Relaxed point defects in TaAl3Ru4 (Im-3m)

Each is one defect in a periodic cell, named by the atoms that it adds and removes. Nearby atoms may have rearranged, and its site needn't be the most stable one. Unless it was free, the lattice is the bulk crystal's, which may come from another functional.

One Ta vacancy (Al24Ru32Ta7), relaxed in r2SCAN:
63
Lattice="6.0582 6.0582 -6.0582 6.0582 6.0582 6.0582 6.0582 -6.0582 6.0582" pbc="T T T"
Ru 4.575 4.575 -4.575
Ta 3.029 3.029 -3.029
Al 6.058 3.039 -3.039
Al 6.058 6.058 -3.027
Ru 1.484 1.484 -1.484
Ru 4.546 1.515 -1.515
Ru 7.57 1.515 -1.515
Ru 4.543 4.543 -1.512
Ru 7.574 4.543 -1.512
Ru 7.574 7.574 -1.512
Al 3.031 0 0
Ta 6.058 0 0
Al 9.086 0 0
Al 3.019 3.019 0
Al 6.058 3.029 0
Al 9.097 3.019 0
Ta 6.058 6.058 0
Al 9.087 6.058 0
Al 9.097 9.097 0
Ru 1.484 -1.484 1.484
Ru 4.546 -1.515 1.515
Ru 7.57 -1.515 1.515
Ru 1.484 1.484 1.484
Ru 4.546 1.515 1.515
Ru 7.57 1.515 1.515
Ru 10.633 1.484 1.484
Ru 4.543 4.543 1.512
Ru 7.574 4.543 1.512
Ru 10.601 4.546 1.515
Ru 7.574 7.574 1.512
Ru 10.601 7.57 1.515
Ta 3.029 -3.029 3.029
Al 6.058 -3.039 3.039
Al 3.019 0 3.019
Al 6.058 0 3.029
Al 9.097 0 3.019
Ta 3.029 3.029 3.029
Al 6.058 3.039 3.039
Ta 9.087 3.029 3.029
Al 12.116 3.019 3.019
Al 6.058 6.058 3.027
Al 9.077 6.058 3.039
Al 12.116 6.058 3.029
Ru 4.543 -1.512 4.543
Ru 7.574 -1.512 4.543
Ru 4.543 1.512 4.543
Ru 7.574 1.512 4.543
Ru 10.601 1.515 4.546
Ru 10.604 4.543 4.543
Ru 13.628 4.543 4.543
Ru 4.575 -4.575 4.575
Ru 4.575 4.575 4.575
Ru 7.542 4.575 4.575
Al 6.058 -3.027 6.058
Ta 6.058 0 6.058
Al 9.087 0 6.058
Al 6.058 3.027 6.058
Al 9.077 3.039 6.058
Al 12.116 3.029 6.058
Ru 7.574 -1.512 7.574
Ru 7.574 1.512 7.574
Ru 10.601 1.515 7.57
Al 9.097 0 9.097

One Ru vacancy (Al24Ru31Ta8), relaxed in r2SCAN:
63
Lattice="6.0582 6.0582 -6.0582 6.0582 6.0582 6.0582 6.0582 -6.0582 6.0582" pbc="T T T"
Ru 4.554 4.554 -4.543
Al 6.049 3.022 -3.017
Al 6.076 6.076 -3.029
Ru 4.524 1.515 -1.495
Ru 7.574 1.514 -1.515
Ru 4.544 4.544 -1.515
Ru 7.573 4.563 -1.534
Ru 7.585 7.585 -1.517
Ta 0.041 0.041 0.041
Al 3.029 0.017 0.017
Al 3.012 3.012 0
Al 6.065 3.038 -0.012
Al 9.08 3.041 -0.009
Al 9.096 6.046 0.007
Ta 6.056 6.056 0.005
Al 9.096 9.096 -0.003
Ru 4.524 -1.495 1.515
Ru 7.574 -1.515 1.514
Ru 4.541 1.526 1.526
Ru 7.573 1.515 1.515
Ru 10.605 1.503 1.503
Ru 4.533 4.533 1.514
Ru 7.572 4.544 1.516
Ru 10.621 4.524 1.515
Ru 7.573 7.573 1.515
Ru 10.602 7.574 1.514
Al 6.049 -3.017 3.022
Al 3.012 0 3.012
Al 6.065 -0.012 3.038
Al 9.08 -0.009 3.041
Ta 2.988 2.988 2.988
Al 6.055 3.038 3.038
Ta 9.083 3.032 3.032
Al 12.117 3.012 3.012
Al 6.049 6.049 3.033
Al 9.099 6.049 3.022
Al 12.104 6.065 3.038
Ta 9.09 9.09 3.024
Ru 4.544 -1.515 4.544
Ru 4.533 1.514 4.533
Ru 7.572 1.516 4.544
Ru 10.621 1.515 4.524
Ru 4.544 4.544 4.544
Ru 10.602 4.544 4.544
Ru 13.63 4.533 4.533
Ru 7.561 7.561 4.546
Ru 4.554 -4.543 4.554
Ru 7.573 -1.534 4.563
Ru 7.573 4.554 4.554
Al 9.096 0.007 6.046
Al 6.049 3.033 6.049
Al 9.099 3.022 6.049
Al 15.149 6.049 6.049
Al 6.076 -3.029 6.076
Ta 6.056 0.005 6.056
Al 12.104 3.038 6.065
Ta 12.121 6.056 6.056
Ru 7.585 -1.517 7.585
Ru 7.573 1.515 7.573
Ru 10.602 1.514 7.574
Ru 7.561 4.546 7.561
Al 9.096 -0.003 9.096
Ta 9.09 3.024 9.09

One Al vacancy (Al23Ru32Ta8, net moment 1.8 μB), relaxed in r2SCAN:
63
Lattice="6.0582 6.0582 -6.0582 6.0582 6.0582 6.0582 6.0582 -6.0582 6.0582" pbc="T T T"
Ta 9.082 3.028 -3.021
Ru 4.537 1.514 -1.503
Ru 7.574 1.515 -1.506
Ru 10.591 4.544 -1.51
Ru 7.562 4.562 -1.514
Ru 10.59 7.566 -1.508
Ru 10.598 10.598 -1.515
Al 3.023 0.001 0.011
Ta 6.061 0.003 0.006
Al 6.066 3.033 0.009
Al 9.072 3.038 -0.004
Al 9.078 6.049 0.009
Ta 12.106 6.044 0.014
Al 12.11 9.092 0.018
Ru 7.576 -1.516 1.517
Ru 10.597 -1.497 1.533
Ru 4.54 1.514 1.518
Ru 7.593 1.51 1.526
Ru 10.597 1.533 1.511
Ru 13.624 1.51 1.518
Ru 7.571 4.544 1.514
Ru 10.582 4.529 1.529
Ru 10.591 7.568 1.513
Ru 13.579 4.493 1.565
Al 6.064 -3.022 3.034
Al 3.035 -0.014 3.017
Al 6.052 -0.018 3.024
Al 9.092 -0.007 3.041
Al 12.093 0.014 3.027
Ta 3.058 3.023 3.035
Al 6.066 3.035 3.022
Al 6.066 6.049 3.025
Al 15.128 6.049 3.034
Al 9.072 6.062 3.02
Al 12.115 6.083 3.029
Ta 9.082 9.078 3.03
Al 12.122 9.083 3.021
Ta 9.108 2.985 3.073
Ru 12.054 2.96 3.097
Ru 7.574 1.519 4.539
Ru 13.612 1.523 4.535
Ru 7.593 4.532 4.548
Ru 10.597 4.547 4.525
Ru 13.624 4.54 4.548
Ru 7.574 7.564 4.543
Ru 16.654 7.561 4.544
Ru 7.589 -1.499 4.556
Ru 10.601 -1.508 4.558
Al 6.057 -3.029 6.033
Al 9.078 0.009 6.049
Ta 12.083 0.026 6.032
Al 12.093 3.031 6.044
Al 9.07 -3.034 6.067
Al 9.092 3.017 6.065
Al 15.152 3.041 6.072
Al 15.139 6.046 6.057
Ta 6.061 6.051 6.055
Ru 10.581 -1.507 7.565
Ru 7.589 1.502 7.557
Ru 10.601 1.499 7.566
Ru 13.62 1.514 7.554
Ru 7.576 4.54 7.573
Ru 10.597 4.525 7.555
